Relaxed structures: Fm-3m Ag(111) on Pnma GeS(001)

15 cells of Ag(111) on 3 of GeS(001), with [31-4] along [100]; the film is strained by +4.9% and +0.1% in the plane and −1.8% along its normal. The learned potential PET-MAD placed the film on the substrate, for up to three pairs of terminations. DFT then relaxed up to 6 Å on each side of the interface, with the rest of the substrate held and the rest of the film rigid, and the same atoms of each slab alone.

The interface (Ag75Ge60S60), relaxed in r2SCAN+rVV10:
195
Lattice="0 10.5188 0 -10.8062 0 0 0 0 48" pbc="T T F"
Ge -8.098 0.469 7.295
Ge -4.496 0.469 7.295
Ge -0.894 0.469 7.295
S -9.899 1.477 8.565
S -6.296 1.477 8.565
S -2.694 1.477 8.565
S -8.102 8.924 8.579
S -4.5 8.924 8.579
S -0.898 8.924 8.579
Ge -9.907 3.919 9.054
Ge -6.305 3.919 9.054
Ge -2.703 3.919 9.054
Ge -9.903 9.251 10.174
Ge -6.301 9.251 10.174
Ge -2.699 9.251 10.174
S -8.106 3.632 10.632
S -4.504 3.632 10.632
S -0.902 3.632 10.632
S -9.904 6.888 10.757
S -6.302 6.888 10.757
S -2.7 6.888 10.757
Ge -8.098 1.262 11.361
Ge -4.496 1.262 11.361
Ge -0.894 1.262 11.361
Ge -8.101 6.58 12.35
Ge -4.499 6.58 12.35
Ge -0.897 6.58 12.35
S -9.898 1.608 12.948
S -6.296 1.608 12.948
S -2.693 1.608 12.948
S -8.105 8.924 13.057
S -4.503 8.924 13.057
S -0.9 8.924 13.057
Ge -9.906 3.96 13.605
Ge -6.304 3.96 13.605
Ge -2.702 3.96 13.605
Ge -9.906 9.219 14.652
Ge -6.304 9.219 14.652
Ge -2.702 9.219 14.652
S -8.105 3.664 15.201
S -4.503 3.664 15.201
S -0.9 3.664 15.201
S -9.906 6.854 15.261
S -6.304 6.854 15.261
S -2.702 6.854 15.261
Ge -8.105 1.299 15.81
Ge -4.503 1.299 15.81
Ge -0.9 1.299 15.81
Ge -8.105 6.559 16.857
Ge -4.503 6.559 16.857
Ge -0.9 6.559 16.857
S -9.906 1.595 17.405
S -6.304 1.595 17.405
S -2.702 1.595 17.405
S -8.105 8.924 17.466
S -4.503 8.924 17.466
S -0.9 8.924 17.466
Ge -9.906 3.96 18.015
Ge -6.304 3.96 18.015
Ge -2.702 3.96 18.015
Ge -9.906 9.219 19.061
Ge -6.304 9.219 19.061
Ge -2.702 9.219 19.061
S -8.105 3.664 19.61
S -4.503 3.664 19.61
S -0.9 3.664 19.61
S -9.906 6.854 19.671
S -6.304 6.854 19.671
S -2.702 6.854 19.671
Ge -8.105 1.299 20.22
Ge -4.503 1.299 20.22
Ge -0.9 1.299 20.22
Ge -8.105 6.559 21.266
Ge -4.503 6.559 21.266
Ge -0.9 6.559 21.266
S -9.906 1.595 21.815
S -6.304 1.595 21.815
S -2.702 1.595 21.815
S -8.105 8.924 21.875
S -4.503 8.924 21.875
S -0.9 8.924 21.875
Ge -9.906 3.96 22.424
Ge -6.304 3.96 22.424
Ge -2.702 3.96 22.424
Ge -9.906 9.219 23.471
Ge -6.304 9.219 23.471
Ge -2.702 9.219 23.471
S -8.104 3.633 24.019
S -4.503 3.634 24.021
S -0.9 3.635 24.019
S -9.9 6.884 24.099
S -6.298 6.886 24.091
S -2.696 6.886 24.103
Ge -8.109 1.268 24.687
Ge -4.496 1.27 24.688
Ge -0.902 1.273 24.693
Ge -8.097 6.547 25.677
Ge -4.494 6.553 25.686
Ge -0.891 6.558 25.706
S -9.908 1.544 26.308
S -6.301 1.54 26.3
S -2.701 1.55 26.312
S -8.11 8.941 26.434
S -4.485 8.948 26.426
S -0.89 8.946 26.442
Ge -9.896 3.881 26.813
Ge -6.301 3.874 26.816
Ge -2.717 3.889 26.812
S -9.878 6.591 28.033
S -2.715 6.604 28.025
Ge -6.295 9.097 28.029
S -6.301 6.636 28.092
Ge -9.902 9.014 28.072
Ge -2.687 9.03 28.065
S -8.105 3.55 28.474
S -4.514 3.584 28.469
S -0.894 3.604 28.467
Ge -0.877 5.795 29.372
Ge -8.032 5.683 29.483
Ge -4.535 5.76 29.477
Ag -7.866 0.378 31.448
Ag -5.703 2.471 31.444
Ag -8.594 3.15 31.425
Ag -10.02 8.845 31.401
Ag -2.127 9.517 31.372
Ag -5.001 10.202 31.432
Ag -10.755 1.073 31.455
Ag -2.829 1.765 31.47
Ag -0.626 3.851 31.482
Ag -4.237 7.454 31.528
Ag -7.131 8.137 31.474
Ag -3.445 4.556 31.595
Ag -6.361 5.27 31.568
Ag -9.349 6.029 31.627
Ag -1.37 6.779 31.622
Ag -3.362 0.147 33.743
Ag -6.243 0.854 33.746
Ag -9.123 1.554 33.743
Ag -0.494 9.97 33.731
Ag -1.204 2.256 33.758
Ag -4.094 2.941 33.776
Ag -6.966 3.647 33.763
Ag -9.825 4.343 33.781
Ag -1.88 5.07 33.819
Ag -4.778 5.773 33.824
Ag -7.64 6.479 33.81
Ag -10.525 7.206 33.823
Ag -2.631 7.894 33.796
Ag -5.525 8.574 33.768
Ag -8.416 9.271 33.751
Ag -1.724 0.629 36.059
Ag -4.605 1.33 36.059
Ag -7.487 2.031 36.059
Ag -10.369 2.733 36.059
Ag -2.444 3.434 36.059
Ag -5.326 4.135 36.059
Ag -8.207 4.837 36.059
Ag -0.283 5.538 36.059
Ag -3.164 6.239 36.059
Ag -6.046 6.94 36.059
Ag -8.928 7.641 36.059
Ag -1.003 8.343 36.059
Ag -3.885 9.044 36.059
Ag -6.767 9.745 36.059
Ag -9.648 10.447 36.059
Ag -8.014 0.406 38.354
Ag -0.09 1.107 38.354
Ag -2.971 1.808 38.354
Ag -5.853 2.509 38.354
Ag -8.735 3.21 38.354
Ag -0.81 3.912 38.354
Ag -3.692 4.613 38.354
Ag -6.573 5.314 38.354
Ag -9.455 6.015 38.354
Ag -1.531 6.717 38.354
Ag -4.412 7.418 38.354
Ag -7.294 8.119 38.354
Ag -10.175 8.82 38.354
Ag -2.251 9.522 38.354
Ag -5.133 10.223 38.354
Ag -3.503 0.181 40.656
Ag -6.385 0.882 40.656
Ag -9.267 1.583 40.656
Ag -1.342 2.284 40.656
Ag -4.224 2.986 40.656
Ag -7.105 3.687 40.656
Ag -9.987 4.388 40.656
Ag -2.062 5.09 40.656
Ag -4.944 5.791 40.656
Ag -7.826 6.492 40.656
Ag -10.707 7.193 40.656
Ag -2.783 7.894 40.656
Ag -5.665 8.596 40.656
Ag -8.546 9.297 40.656
Ag -0.622 9.998 40.656

The strained slab of Fm-3m Ag(111) alone (Ag75), relaxed in r2SCAN+rVV10:
75
Lattice="0 10.5188 0 -10.8062 0 0 0 0 22.4" pbc="T T F"
Ag -7.854 0.378 6.648
Ag -10.736 1.079 6.648
Ag -2.812 1.781 6.648
Ag -5.693 2.481 6.648
Ag -8.575 3.183 6.648
Ag -0.65 3.884 6.648
Ag -3.53 4.586 6.648
Ag -6.412 5.286 6.648
Ag -9.293 5.988 6.648
Ag -1.368 6.69 6.648
Ag -4.25 7.39 6.648
Ag -7.132 8.091 6.648
Ag -10.015 8.793 6.648
Ag -2.091 9.495 6.647
Ag -4.973 10.195 6.648
Ag -3.343 0.153 8.923
Ag -6.225 0.854 8.923
Ag -9.107 1.555 8.923
Ag -1.182 2.256 8.923
Ag -4.064 2.958 8.923
Ag -6.946 3.659 8.923
Ag -9.826 4.36 8.923
Ag -1.901 5.062 8.923
Ag -4.782 5.763 8.923
Ag -7.663 6.464 8.923
Ag -10.544 7.165 8.923
Ag -2.621 7.867 8.923
Ag -5.503 8.567 8.923
Ag -8.385 9.268 8.923
Ag -0.461 9.97 8.923
Ag -1.714 0.628 11.203
Ag -4.596 1.329 11.203
Ag -7.478 2.031 11.203
Ag -10.359 2.732 11.203
Ag -2.435 3.433 11.203
Ag -5.316 4.134 11.203
Ag -8.198 4.836 11.203
Ag -0.273 5.537 11.203
Ag -3.155 6.238 11.203
Ag -6.037 6.939 11.203
Ag -8.918 7.641 11.203
Ag -0.994 8.342 11.203
Ag -3.875 9.043 11.203
Ag -6.757 9.744 11.203
Ag -9.639 10.446 11.203
Ag -8.005 0.405 13.498
Ag -0.08 1.106 13.498
Ag -2.962 1.807 13.498
Ag -5.843 2.508 13.498
Ag -8.725 3.21 13.498
Ag -0.801 3.911 13.498
Ag -3.682 4.612 13.498
Ag -6.564 5.313 13.498
Ag -9.445 6.015 13.498
Ag -1.521 6.716 13.498
Ag -4.403 7.417 13.498
Ag -7.284 8.118 13.498
Ag -10.166 8.82 13.498
Ag -2.241 9.521 13.498
Ag -5.123 10.222 13.498
Ag -3.494 0.18 15.799
Ag -6.375 0.881 15.799
Ag -9.257 1.582 15.799
Ag -1.333 2.284 15.799
Ag -4.214 2.985 15.799
Ag -7.096 3.686 15.799
Ag -9.977 4.387 15.799
Ag -2.053 5.089 15.799
Ag -4.935 5.79 15.799
Ag -7.816 6.491 15.799
Ag -10.698 7.192 15.799
Ag -2.773 7.894 15.799
Ag -5.655 8.595 15.799
Ag -8.537 9.296 15.799
Ag -0.612 9.997 15.799
